Relaxed structures from a DFT study of interstitial Na at the C core of the basal 90° Shockley partial in SiC (P63mc)

They can include metastable forms and reference structures, such as a clean host or a free molecule. Learned potentials proposed many of the starting structures, and made any amorphous part.

The host after the guest has left (448 C and 448 Si atoms), relaxed in r2SCAN:
896
Lattice="19.5527 -20.1928 -1.5565 17.7566 20.1928 1.5522 0 0 12.3107" pbc="T T T"
C 8.905 -5.491 -0.077
C 5.531 -2.905 -0.058
C 17.571 -17.968 -0.019
Si 19.358 -17.34 -0.015
C 19.446 -15.448 -0.012
Si 15.935 -14.802 -0.012
Si 21.232 -14.816 -0.011
C 15.97 -12.913 -0.011
C 21.279 -12.915 -0.01
Si 14.206 -12.287 -0.011
Si 19.509 -12.288 -0.01
Si 24.846 -12.294 -0.01
C 14.21 -10.418 -0.011
C 19.523 -10.397 -0.009
C 24.865 -10.386 -0.008
Si 12.436 -9.81 -0.01
Si 17.746 -9.772 -0.009
Si 28.435 -9.753 -0.007
Si 23.084 -9.748 -0.008
C 12.428 -7.943 -0.011
C 17.73 -7.881 -0.007
C 23.08 -7.839 -0.006
C 28.446 -7.825 -0.003
Si 8.892 -7.346 -0.044
Si 14.185 -7.302 -0.007
Si 19.497 -7.243 -0.006
Si 24.862 -7.192 -0.004
Si 30.24 -7.204 -0.013
C 14.153 -5.426 0
C 19.448 -5.354 -0.003
C 24.834 -5.282 0
C 30.267 -5.288 -0.019
Si 10.665 -4.9 -0.019
Si 5.434 -4.792 -0.04
Si 15.893 -4.761 0
Si 21.21 -4.706 -0.005
Si 32.088 -4.691 -0.012
Si 26.624 -4.615 0.034
C 10.675 -3.066 -0.005
C 15.798 -2.869 0.01
C 21.096 -2.811 -0.007
C 32.168 -2.786 -0.019
Si 14.017 -2.269 0.016
Si 3.817 -2.227 -0.014
Si 19.278 -2.2 0
Si 24.645 -2.114 0.015
Si 30.379 -2.11 -0.03
C 13.797 -0.38 0.038
C 4.059 -0.332 0.048
C 19.059 -0.315 0.002
C 36.012 -0.304 -0.012
C 26.567 -2.682 0.094
Si 12.001 0.211 0.079
Si 5.931 0.263 0.093
Si 27.166 0.536 0.373
Si 9.424 0.222 1.207
Si 8.049 -4.862 1.448
C 8.097 -3.01 1.351
Si 25.075 0.536 1.407
C 20.218 -17.977 1.524
Si 22.02 -17.352 1.525
C 22.107 -15.456 1.527
C 16.802 -15.437 1.526
Si 18.578 -14.81 1.526
Si 23.904 -14.834 1.524
C 13.324 -12.892 1.528
C 18.622 -12.915 1.528
C 23.946 -12.925 1.527
Si 16.856 -12.288 1.527
Si 22.173 -12.287 1.529
C 11.549 -10.422 1.527
C 16.864 -10.407 1.528
C 22.191 -10.388 1.531
C 27.541 -10.399 1.532
Si 9.775 -9.81 1.52
Si 15.09 -9.79 1.528
Si 20.41 -9.761 1.531
Si 25.761 -9.746 1.531
C 9.772 -7.943 1.505
C 15.077 -7.91 1.527
C 20.398 -7.862 1.532
C 25.766 -7.825 1.534
Si 11.541 -7.339 1.524
Si 16.835 -7.267 1.531
Si 22.172 -7.223 1.533
Si 27.553 -7.183 1.539
C 11.527 -5.479 1.528
C 6.273 -5.442 1.502
C 16.79 -5.382 1.535
C 22.126 -5.329 1.535
C 27.562 -5.265 1.55
Si 13.26 -4.805 1.532
Si 18.54 -4.731 1.536
Si 23.898 -4.673 1.537
Si 29.39 -4.655 1.534
C 2.909 -2.863 1.52
C 13.189 -2.913 1.547
C 18.429 -2.838 1.539
C 23.781 -2.779 1.539
C 29.458 -2.759 1.533
Si 6.392 -2.346 1.502
Si 11.416 -2.327 1.533
Si 16.631 -2.224 1.547
Si 21.944 -2.173 1.537
Si 33.122 -2.176 1.523
C 1.345 -0.313 1.538
C 21.69 -0.292 1.535
C 33.359 -0.284 1.496
Si 3.151 0.31 1.549
Si 19.89 0.328 1.547
Si 35.157 0.334 1.516
Si 29.925 0.391 1.523
C 8.962 2.117 1.453
C 3.341 2.204 1.545
C 19.715 2.22 1.549
Si 5.167 2.812 1.546
Si 10.748 2.761 1.541
Si 21.461 2.866 1.544
Si 31.853 2.888 1.542
C 5.236 4.715 1.545
C 10.682 4.664 1.549
C 21.389 4.751 1.548
C 31.917 4.773 1.542
Si 7.042 5.334 1.537
Si 17.831 5.354 1.548
Si 28.421 5.452 1.548
C 7.069 7.25 1.546
C 12.44 7.226 1.549
C 17.794 7.25 1.545
C 23.115 7.285 1.547
C 28.422 7.316 1.542
Si 10.652 7.858 1.55
Si 16.009 7.867 1.548
Si 21.339 7.892 1.544
Si 26.648 7.913 1.547
C 10.658 9.776 1.55
C 16.008 9.763 1.546
C 21.332 9.771 1.539
C 26.644 9.774 1.537
Si 14.231 10.4 1.548
Si 19.562 10.4 1.542
Si 24.871 10.39 1.536
C 14.257 12.307 1.548
C 19.582 12.292 1.54
C 24.875 12.261 1.526
Si 16.048 12.929 1.545
Si 21.36 12.91 1.535
C 16.106 14.824 1.545
C 21.41 14.794 1.53
Si 17.904 15.452 1.542
C 18.016 17.349 1.544
Si 16.264 17.993 1.545
Si 27.664 -2.093 1.609
C 11.168 -0.433 1.602
C 16.403 -0.338 1.563
Si 14.587 0.276 1.589
C 14.375 2.17 1.564
C 30.079 2.284 1.557
C 24.904 2.387 1.553
Si 16.146 2.817 1.556
Si 26.657 2.99 1.603
C 16.06 4.709 1.551
C 26.659 4.844 1.574
Si 12.463 5.315 1.552
Si 23.141 5.406 1.552
C 6.738 -0.505 1.713
C 28.155 -0.241 1.737
C 8.245 -0.506 2.422
Si 8.826 -2.339 2.92
Si 8.89 -7.339 3.04
C 8.89 -5.48 3.013
Si 10.633 -4.846 3.045
Si 24.686 -2.117 3.047
C 30.819 -0.252 3.013
C 24.408 -0.236 3.004
Si 32.562 0.357 3.049
Si 7.926 2.728 3.005
C 7.942 4.651 3.05
C 17.568 -17.967 3.061
Si 19.357 -17.341 3.063
C 19.446 -15.448 3.065
Si 15.946 -14.788 3.066
Si 21.232 -14.817 3.065
C 15.976 -12.905 3.067
C 21.279 -12.916 3.067
Si 14.207 -12.288 3.068
Si 19.509 -12.288 3.067
Si 24.849 -12.3 3.065
C 14.21 -10.418 3.066
C 19.523 -10.397 3.069
C 24.867 -10.39 3.069
Si 12.436 -9.809 3.063
Si 17.746 -9.774 3.068
Si 23.085 -9.75 3.07
Si 28.435 -9.755 3.072
C 12.429 -7.942 3.057
C 17.73 -7.882 3.069
C 23.081 -7.841 3.072
C 28.446 -7.827 3.079
Si 14.186 -7.303 3.061
Si 19.497 -7.244 3.071
Si 24.863 -7.195 3.073
Si 30.24 -7.205 3.079
C 14.154 -5.428 3.062
C 19.446 -5.355 3.074
C 24.837 -5.286 3.073
C 30.268 -5.289 3.085
Si 5.425 -4.807 3.054
Si 15.892 -4.759 3.072
Si 21.208 -4.707 3.074
Si 32.095 -4.699 3.073
Si 26.627 -4.618 3.079
C 10.595 -2.958 3.055
C 5.514 -2.928 3.054
C 15.794 -2.866 3.079
C 21.089 -2.815 3.075
C 32.188 -2.804 3.076
C 26.575 -2.687 3.08
Si 14.007 -2.266 3.086
Si 3.798 -2.241 3.064
Si 19.274 -2.201 3.079
Si 30.417 -2.114 3.069
C 13.726 -0.381 3.138
C 3.968 -0.341 3.091
C 19.043 -0.317 3.081
C 35.995 -0.303 3.065
Si 5.762 0.247 3.115
Si 0.492 0.323 3.076
Si 17.24 0.306 3.098
Si 22.551 0.361 3.053
C 6.053 2.143 3.066
C 11.654 2.108 3.11
C 17.057 2.199 3.095
C 22.347 2.248 3.085
C 32.706 2.25 3.074
C 27.521 2.374 3.149
Si 13.442 2.775 3.107
Si 18.814 2.841 3.087
Si 24.064 2.93 3.103
Si 34.479 2.867 3.073
Si 29.272 2.994 3.092
C 13.368 4.675 3.094
C 18.732 4.729 3.087
C 24.024 4.802 3.102
C 29.295 4.845 3.082
Si 9.749 5.279 3.084
Si 15.148 5.33 3.091
Si 20.493 5.375 3.086
Si 25.777 5.444 3.107
Si 31.066 5.428 3.081
C 9.752 7.21 3.087
C 15.117 7.234 3.087
C 20.459 7.264 3.083
C 25.766 7.31 3.09
Si 7.974 7.875 3.084
Si 13.329 7.856 3.091
Si 18.679 7.878 3.084
Si 23.992 7.907 3.085
Si 29.308 7.909 3.082
C 13.332 9.764 3.089
C 18.674 9.766 3.082
C 23.986 9.775 3.076
Si 11.554 10.419 3.089
Si 16.9 10.398 3.085
Si 22.215 10.397 3.078
C 11.573 12.343 3.089
C 16.926 12.297 3.084
C 22.226 12.279 3.074
Si 13.372 12.949 3.086
Si 18.709 12.921 3.08
Si 24.001 12.88 3.066
C 13.419 14.849 3.084
C 18.767 14.811 3.078
Si 20.556 15.435 3.072
Si 15.23 15.465 3.083
C 15.335 17.364 3.082
Si 18.925 17.982 3.081
Si 11.874 0.205 3.172
Si 27.873 0.562 3.444
Si 8.332 0.22 4.232
C 8.072 -3.009 4.504
Si 29.968 0.536 4.471
C 20.22 -17.977 4.601
Si 22.022 -17.351 4.602
C 22.109 -15.456 4.603
C 16.801 -15.44 4.604
Si 18.579 -14.812 4.606
Si 23.905 -14.833 4.599
C 13.321 -12.899 4.606
C 18.622 -12.916 4.607
C 23.947 -12.925 4.603
Si 16.857 -12.289 4.607
Si 22.174 -12.288 4.605
C 11.551 -10.422 4.6
C 16.865 -10.407 4.607
C 22.191 -10.389 4.608
C 27.539 -10.403 4.607
Si 9.776 -9.813 4.596
Si 15.09 -9.79 4.603
Si 20.411 -9.76 4.608
Si 25.761 -9.746 4.609
C 9.773 -7.949 4.58
C 15.076 -7.911 4.6
C 20.399 -7.86 4.61
C 25.765 -7.824 4.612
Si 11.541 -7.341 4.585
Si 16.834 -7.267 4.607
Si 22.175 -7.22 4.611
Si 27.549 -7.175 4.617
C 6.268 -5.453 4.59
C 11.528 -5.479 4.576
C 16.789 -5.383 4.609
C 22.132 -5.323 4.612
C 27.539 -5.241 4.628
Si 8.035 -4.862 4.552
Si 13.275 -4.831 4.602
Si 18.539 -4.731 4.612
Si 23.909 -4.666 4.61
Si 29.344 -4.604 4.611
C 13.23 -2.957 4.611
C 2.902 -2.86 4.605
C 18.425 -2.838 4.616
C 23.814 -2.764 4.602
C 29.341 -2.631 4.605
Si 11.471 -2.421 4.617
Si 6.397 -2.291 4.596
Si 16.627 -2.226 4.62
Si 21.955 -2.172 4.607
Si 33.133 -2.177 4.605
C 1.338 -0.314 4.62
C 16.393 -0.341 4.639
C 21.691 -0.292 4.584
C 33.36 -0.285 4.603
Si 3.141 0.309 4.631
Si 19.889 0.327 4.608
Si 35.157 0.334 4.611
Si 25.116 0.387 4.602
C 8.768 2.078 4.557
C 3.34 2.201 4.618
C 14.371 2.163 4.648
C 19.712 2.219 4.624
C 24.952 2.285 4.634
C 30.137 2.386 4.621
Si 10.655 2.662 4.627
Si 5.165 2.808 4.611
Si 16.142 2.814 4.636
Si 21.455 2.866 4.621
Si 31.887 2.931 4.616
C 10.639 4.605 4.629
C 5.236 4.708 4.614
C 16.057 4.704 4.63
C 21.386 4.752 4.624
C 26.657 4.831 4.649
C 31.937 4.802 4.618
Si 7.046 5.31 4.602
Si 12.436 5.282 4.63
Si 17.829 5.352 4.627
Si 23.134 5.418 4.628
Si 28.421 5.441 4.631
C 7.072 7.234 4.615
C 12.428 7.206 4.626
C 17.793 7.248 4.624
C 23.112 7.293 4.624
C 28.422 7.308 4.623
Si 10.647 7.851 4.627
Si 16.007 7.864 4.626
Si 21.337 7.893 4.622
Si 26.649 7.913 4.625
C 10.657 9.771 4.627
C 16.007 9.761 4.625
C 21.33 9.771 4.618
C 26.645 9.774 4.613
Si 14.23 10.4 4.626
Si 19.56 10.399 4.62
Si 24.871 10.389 4.614
C 14.256 12.308 4.625
C 19.579 12.29 4.619
C 24.873 12.26 4.606
Si 16.047 12.929 4.623
Si 21.355 12.905 4.614
C 16.105 14.824 4.621
C 21.402 14.786 4.611
Si 17.903 15.452 4.618
C 18.014 17.35 4.619
Si 16.259 17.993 4.621
Si 27.382 -2.064 4.675
C 6.594 -0.392 4.658
Si 14.571 0.269 4.664
Si 26.663 2.971 4.676
C 11.073 -0.592 4.752
C 26.891 -0.233 4.8
C 9.612 -0.752 5.081
Si 9.049 -2.35 5.965
C 17.574 -17.968 6.138
Si 19.363 -17.342 6.142
C 19.45 -15.449 6.144
Si 15.936 -14.802 6.143
Si 21.236 -14.818 6.145
C 15.971 -12.913 6.144
C 21.281 -12.916 6.145
Si 14.206 -12.287 6.143
Si 19.51 -12.289 6.145
Si 24.845 -12.295 6.143
C 14.21 -10.417 6.142
C 19.523 -10.397 6.146
C 24.864 -10.387 6.147
Si 12.435 -9.811 6.137
Si 17.746 -9.772 6.145
Si 28.434 -9.756 6.146
Si 23.083 -9.749 6.147
C 12.427 -7.944 6.127
C 17.729 -7.881 6.146
C 23.08 -7.84 6.15
Si 8.892 -7.354 6.118
Si 14.188 -7.313 6.139
Si 19.496 -7.244 6.148
Si 30.239 -7.205 6.142
C 8.905 -5.503 6.09
C 14.16 -5.443 6.139
C 30.266 -5.289 6.136
Si 10.669 -4.916 6.133
Si 5.428 -4.788 6.128
Si 15.895 -4.765 6.148
Si 21.209 -4.706 6.15
Si 32.088 -4.691 6.143
C 5.516 -2.893 6.134
C 21.093 -2.811 6.148
C 32.168 -2.786 6.136
Si 3.799 -2.225 6.146
Si 30.379 -2.11 6.126
C 24.231 -0.26 6.107
C 36.008 -0.305 6.144
C 30.642 -0.219 6.078
Si 22.487 0.352 6.133
Si 32.496 0.367 6.122
Si 7.871 2.738 6.121
C 7.927 4.658 6.143
Si 23.998 12.874 6.148
C 28.446 -7.828 6.151
Si 24.862 -7.193 6.151
C 19.446 -5.354 6.151
C 24.834 -5.282 6.156
Si 26.624 -4.616 6.189
C 10.711 -3.09 6.152
C 15.802 -2.871 6.155
C 26.567 -2.683 6.249
Si 14.019 -2.284 6.158
Si 19.274 -2.201 6.154
Si 24.645 -2.114 6.17
C 13.725 -0.395 6.207
C 3.994 -0.328 6.174
C 19.053 -0.316 6.159
Si 0.492 0.324 6.156
Si 5.816 0.281 6.186
Si 17.235 0.303 6.175
C 11.615 2.064 6.188
C 6.03 2.169 6.16
C 17.056 2.196 6.173
C 22.339 2.247 6.155
C 32.694 2.252 6.153
C 27.509 2.352 6.228
Si 13.418 2.759 6.18
Si 18.815 2.837 6.166
Si 24.059 2.935 6.157
Si 29.264 2.942 6.175
Si 34.476 2.863 6.155
C 13.352 4.66 6.171
C 18.731 4.726 6.165
C 24.022 4.803 6.16
C 29.289 4.814 6.168
Si 9.736 5.269 6.162
Si 15.138 5.321 6.167
Si 20.493 5.373 6.164
Si 25.777 5.441 6.181
Si 31.059 5.417 6.159
C 9.75 7.204 6.165
C 15.112 7.227 6.164
C 20.459 7.263 6.162
C 25.766 7.308 6.166
Si 13.324 7.847 6.165
Si 7.973 7.871 6.157
Si 18.678 7.877 6.163
Si 23.992 7.905 6.162
Si 29.308 7.91 6.158
C 13.332 9.757 6.164
C 18.673 9.765 6.161
C 23.986 9.773 6.155
Si 11.556 10.413 6.165
Si 16.9 10.397 6.162
Si 22.214 10.395 6.156
C 11.579 12.331 6.166
C 16.925 12.296 6.162
C 22.224 12.276 6.153
Si 13.375 12.946 6.166
Si 18.707 12.921 6.158
C 13.425 14.846 6.166
C 18.764 14.812 6.157
Si 20.552 15.436 6.153
Si 15.233 15.464 6.162
C 15.342 17.362 6.163
Si 18.919 17.982 6.161
Si 11.877 0.163 6.27
Si 27.167 0.536 6.528
C 8.113 -2.996 7.515
Si 8.049 -4.86 7.607
Si 25.076 0.536 7.562
C 20.222 -17.977 7.684
Si 22.026 -17.353 7.69
C 22.111 -15.457 7.686
C 16.803 -15.437 7.681
Si 18.58 -14.81 7.681
Si 23.907 -14.833 7.686
C 13.325 -12.892 7.683
C 18.623 -12.915 7.683
C 23.949 -12.924 7.685
Si 16.857 -12.289 7.682
Si 22.174 -12.287 7.685
C 11.552 -10.423 7.68
C 16.865 -10.407 7.683
C 22.191 -10.388 7.686
C 27.539 -10.399 7.686
Si 9.776 -9.817 7.676
Si 15.09 -9.793 7.683
Si 20.409 -9.761 7.686
Si 25.76 -9.745 7.686
C 9.775 -7.954 7.661
C 15.075 -7.913 7.682
C 20.396 -7.862 7.688
C 25.765 -7.825 7.689
Si 11.55 -7.363 7.672
Si 16.833 -7.268 7.686
Si 22.171 -7.222 7.688
Si 27.553 -7.183 7.694
C 11.549 -5.515 7.67
C 6.277 -5.441 7.661
C 16.788 -5.383 7.69
C 22.125 -5.328 7.69
C 27.562 -5.265 7.705
Si 13.291 -4.849 7.684
Si 18.539 -4.732 7.69
Si 23.897 -4.673 7.692
Si 29.39 -4.656 7.689
C 13.273 -2.977 7.698
C 2.903 -2.856 7.683
C 18.426 -2.838 7.694
C 23.78 -2.779 7.694
C 29.458 -2.759 7.688
Si 11.528 -2.466 7.695
Si 6.437 -2.271 7.656
Si 16.625 -2.229 7.701
Si 21.943 -2.174 7.692
Si 33.122 -2.176 7.679
C 6.642 -0.371 7.736
C 1.338 -0.311 7.697
C 16.383 -0.343 7.718
C 21.691 -0.292 7.689
C 33.36 -0.284 7.653
Si 3.139 0.314 7.703
Si 14.552 0.263 7.744
Si 19.891 0.327 7.7
Si 35.159 0.334 7.675
Si 29.925 0.391 7.678
C 3.334 2.206 7.701
C 8.765 2.16 7.682
C 14.359 2.157 7.719
C 19.718 2.219 7.703
C 30.079 2.284 7.713
C 24.905 2.387 7.709
Si 10.651 2.678 7.715
Si 5.15 2.824 7.698
Si 16.135 2.809 7.71
Si 21.462 2.866 7.699
Si 31.854 2.888 7.697
C 10.639 4.614 7.709
C 5.231 4.72 7.697
C 16.052 4.701 7.706
C 21.389 4.75 7.703
C 26.659 4.844 7.729
C 31.918 4.773 7.697
Si 7.035 5.338 7.682
Si 12.434 5.284 7.708
Si 17.826 5.35 7.703
Si 23.141 5.405 7.707
Si 28.421 5.452 7.703
C 12.428 7.206 7.705
C 17.791 7.247 7.701
C 7.068 7.251 7.693
C 23.115 7.285 7.702
C 28.423 7.315 7.697
Si 10.647 7.853 7.702
Si 16.005 7.862 7.702
Si 21.339 7.89 7.7
Si 26.649 7.912 7.702
C 10.657 9.772 7.703
C 16.006 9.759 7.701
C 21.331 9.769 7.697
C 26.645 9.772 7.691
Si 14.23 10.397 7.703
Si 19.561 10.4 7.698
Si 24.87 10.386 7.692
C 14.257 12.305 7.703
C 19.581 12.292 7.697
C 24.874 12.255 7.685
Si 16.047 12.928 7.701
Si 21.358 12.91 7.692
C 16.105 14.823 7.701
C 21.406 14.795 7.69
Si 17.902 15.452 7.698
C 18.013 17.349 7.701
Si 16.262 17.993 7.701
Si 27.664 -2.093 7.764
C 11.135 -0.632 7.823
Si 26.657 2.99 7.758
C 28.155 -0.241 7.892
C 9.677 -0.799 8.041
Si 8.355 0.379 8.114
Si 9.073 -2.404 8.971
C 17.569 -17.967 9.218
Si 19.358 -17.34 9.221
C 19.446 -15.447 9.221
Si 15.946 -14.788 9.221
Si 21.233 -14.816 9.223
C 15.977 -12.905 9.222
C 21.279 -12.915 9.223
Si 14.209 -12.289 9.223
Si 19.509 -12.288 9.223
Si 24.845 -12.291 9.225
C 14.212 -10.42 9.223
C 19.522 -10.397 9.225
C 24.864 -10.384 9.226
Si 12.438 -9.815 9.22
Si 17.745 -9.774 9.224
Si 28.434 -9.753 9.228
Si 23.083 -9.747 9.225
C 12.432 -7.951 9.216
C 17.728 -7.882 9.226
C 23.079 -7.839 9.227
C 28.446 -7.825 9.234
Si 8.893 -7.347 9.194
Si 14.189 -7.312 9.224
Si 19.495 -7.244 9.227
Si 24.862 -7.194 9.228
Si 30.24 -7.204 9.234
C 8.909 -5.487 9.162
C 14.161 -5.441 9.23
C 19.445 -5.355 9.23
C 24.837 -5.285 9.228
C 30.268 -5.288 9.241
Si 10.682 -4.927 9.213
Si 5.438 -4.778 9.199
Si 15.895 -4.764 9.232
Si 21.207 -4.708 9.229
Si 32.094 -4.698 9.229
Si 26.627 -4.618 9.234
C 10.732 -3.099 9.225
C 5.538 -2.883 9.193
C 15.803 -2.87 9.244
C 21.087 -2.816 9.23
C 32.188 -2.804 9.231
C 26.575 -2.686 9.235
Si 3.809 -2.225 9.217
Si 19.272 -2.202 9.234
Si 24.686 -2.118 9.202
Si 30.417 -2.114 9.225
C 3.979 -0.326 9.245
C 19.043 -0.318 9.232
C 30.819 -0.252 9.169
C 35.999 -0.302 9.225
C 24.408 -0.236 9.159
Si 0.5 0.324 9.241
Si 17.241 0.303 9.245
Si 22.551 0.361 9.208
Si 32.562 0.357 9.205
C 6.032 2.186 9.242
C 17.059 2.197 9.244
C 22.348 2.248 9.24
C 32.706 2.251 9.23
Si 7.867 2.843 9.226
Si 18.815 2.84 9.239
Si 34.48 2.867 9.229
Si 29.272 2.994 9.248
C 7.918 4.721 9.23
C 13.353 4.66 9.248
C 18.731 4.728 9.24
C 29.296 4.845 9.237
Si 9.741 5.291 9.243
Si 15.139 5.322 9.244
Si 20.493 5.374 9.24
Si 31.067 5.428 9.236
C 9.752 7.217 9.243
C 15.112 7.228 9.242
C 20.459 7.264 9.239
C 25.767 7.31 9.245
Si 7.971 7.877 9.239
Si 13.324 7.852 9.242
Si 18.679 7.878 9.239
Si 23.992 7.906 9.24
Si 29.309 7.908 9.237
C 13.33 9.761 9.241
C 18.674 9.767 9.237
C 23.986 9.773 9.233
Si 11.554 10.419 9.242
Si 16.9 10.398 9.239
Si 22.215 10.398 9.234
C 11.573 12.343 9.244
C 16.926 12.297 9.239
C 22.227 12.28 9.23
Si 13.372 12.949 9.241
Si 18.709 12.923 9.236
Si 24.002 12.88 9.222
C 13.419 14.85 9.24
C 18.767 14.814 9.236
Si 20.553 15.441 9.23
Si 15.23 15.466 9.239
C 15.335 17.364 9.239
Si 18.92 17.984 9.24
Si 14.019 -2.281 9.252
C 13.707 -0.395 9.304
Si 5.77 0.287 9.264
C 11.612 2.067 9.262
C 27.521 2.374 9.304
Si 13.421 2.757 9.255
Si 24.065 2.93 9.258
C 24.024 4.802 9.257
Si 25.777 5.444 9.263
Si 11.825 0.16 9.379
Si 27.873 0.562 9.599
Si 8.366 0.355 10.533
C 8.148 -2.932 10.584
Si 29.968 0.536 10.627
C 9.775 -7.953 10.736
C 6.29 -5.427 10.732
Si 8.064 -4.831 10.683
Si 6.438 -2.259 10.721
C 21.692 -0.292 10.738
C 8.777 2.202 10.746
C 20.22 -17.975 10.758
Si 22.022 -17.35 10.764
C 22.108 -15.455 10.762
C 16.8 -15.439 10.759
Si 18.578 -14.811 10.761
Si 23.904 -14.83 10.764
C 13.321 -12.899 10.762
C 18.622 -12.915 10.762
C 23.946 -12.922 10.763
Si 16.856 -12.288 10.762
Si 22.173 -12.286 10.762
C 11.552 -10.422 10.76
C 16.864 -10.407 10.764
C 22.191 -10.387 10.764
C 27.539 -10.396 10.766
Si 9.776 -9.815 10.753
Si 15.09 -9.791 10.763
Si 20.41 -9.76 10.764
Si 25.761 -9.743 10.765
C 15.075 -7.91 10.765
C 20.398 -7.86 10.765
C 25.764 -7.822 10.768
Si 11.549 -7.359 10.755
Si 16.834 -7.268 10.766
Si 22.174 -7.219 10.766
Si 27.548 -7.173 10.773
C 11.543 -5.509 10.759
C 16.789 -5.383 10.771
C 22.132 -5.323 10.767
C 27.539 -5.24 10.784
Si 13.276 -4.829 10.767
Si 18.539 -4.732 10.77
Si 23.909 -4.666 10.765
Si 29.344 -4.604 10.766
C 2.911 -2.852 10.757
C 13.229 -2.946 10.785
C 18.428 -2.839 10.775
C 23.814 -2.764 10.757
C 29.341 -2.631 10.761
Si 11.465 -2.413 10.791
Si 16.631 -2.227 10.782
Si 21.955 -2.172 10.762
Si 33.133 -2.177 10.761
Si 27.382 -2.063 10.831
C 6.619 -0.363 10.801
C 1.361 -0.311 10.785
C 16.41 -0.341 10.786
C 33.361 -0.285 10.759
Si 3.179 0.311 10.805
Si 14.599 0.272 10.804
Si 19.89 0.327 10.761
Si 35.158 0.335 10.767
Si 25.115 0.388 10.758
C 3.35 2.203 10.79
C 14.381 2.166 10.787
C 19.712 2.219 10.776
C 24.952 2.285 10.79
C 30.136 2.386 10.776
Si 10.666 2.702 10.789
Si 5.173 2.812 10.8
Si 16.148 2.817 10.782
Si 21.455 2.866 10.776
Si 31.887 2.931 10.771
Si 26.663 2.971 10.832
C 10.648 4.632 10.784
C 5.239 4.715 10.787
C 16.06 4.707 10.781
C 21.386 4.752 10.778
C 26.657 4.831 10.805
C 31.937 4.802 10.773
Si 7.039 5.345 10.783
Si 12.443 5.296 10.785
Si 17.831 5.353 10.779
Si 23.134 5.418 10.783
Si 28.421 5.442 10.786
C 12.431 7.215 10.783
C 17.794 7.25 10.778
C 7.069 7.256 10.782
C 23.112 7.293 10.779
C 28.423 7.309 10.778
Si 10.65 7.86 10.781
Si 16.008 7.866 10.778
Si 21.337 7.895 10.777
Si 26.649 7.911 10.781
C 10.658 9.777 10.781
C 16.007 9.762 10.778
C 21.331 9.774 10.774
C 26.645 9.771 10.77
Si 14.23 10.401 10.779
Si 19.562 10.402 10.775
Si 24.871 10.388 10.769
C 14.256 12.309 10.779
C 19.584 12.295 10.774
C 24.876 12.259 10.76
Si 16.047 12.93 10.777
Si 21.361 12.914 10.769
C 16.105 14.825 10.777
C 21.413 14.801 10.766
Si 17.903 15.454 10.775
C 18.013 17.353 10.779
Si 16.26 17.994 10.779
C 11.045 -0.571 11.001
C 26.891 -0.233 10.956
C 9.517 -0.519 11.682
Si 9.009 -2.358 12.117
C 30.641 -0.219 12.233
C 24.23 -0.26 12.262
Si 0.498 0.325 12.312
Si 17.245 0.306 12.327
Si 22.486 0.352 12.289
Si 32.494 0.367 12.277
C 11.679 2.112 12.316
C 6.087 2.166 12.344
C 17.059 2.199 12.325
C 22.338 2.247 12.311
C 32.693 2.252 12.308
Si 7.937 2.781 12.309
Si 13.456 2.786 12.322
Si 18.817 2.839 12.319
Si 24.059 2.935 12.312
Si 29.263 2.942 12.331
Si 34.475 2.864 12.31
C 7.939 4.69 12.319
C 13.373 4.682 12.323
C 18.733 4.728 12.319
C 24.021 4.804 12.315
C 29.289 4.814 12.324
Si 9.75 5.298 12.322
Si 15.152 5.334 12.32
Si 20.494 5.374 12.318
Si 25.777 5.441 12.337
Si 31.059 5.417 12.314
C 9.754 7.222 12.32
C 15.119 7.236 12.319
C 20.46 7.264 12.316
C 25.766 7.308 12.322
Si 7.973 7.881 12.32
Si 13.331 7.859 12.319
Si 18.68 7.879 12.317
Si 23.992 7.906 12.318
Si 29.309 7.91 12.315
C 13.334 9.764 12.318
C 18.674 9.768 12.314
C 23.986 9.774 12.31
Si 11.557 10.416 12.321
Si 16.9 10.399 12.316
Si 22.217 10.401 12.311
C 11.579 12.333 12.322
C 16.926 12.298 12.316
C 22.232 12.285 12.306
Si 13.375 12.947 12.321
Si 18.71 12.924 12.313
Si 24.009 12.888 12.297
C 13.425 14.846 12.322
C 18.768 14.815 12.312
Si 20.557 15.443 12.306
Si 15.233 15.465 12.318
C 15.341 17.363 12.319
Si 18.927 17.985 12.318
C 27.509 2.352 12.383
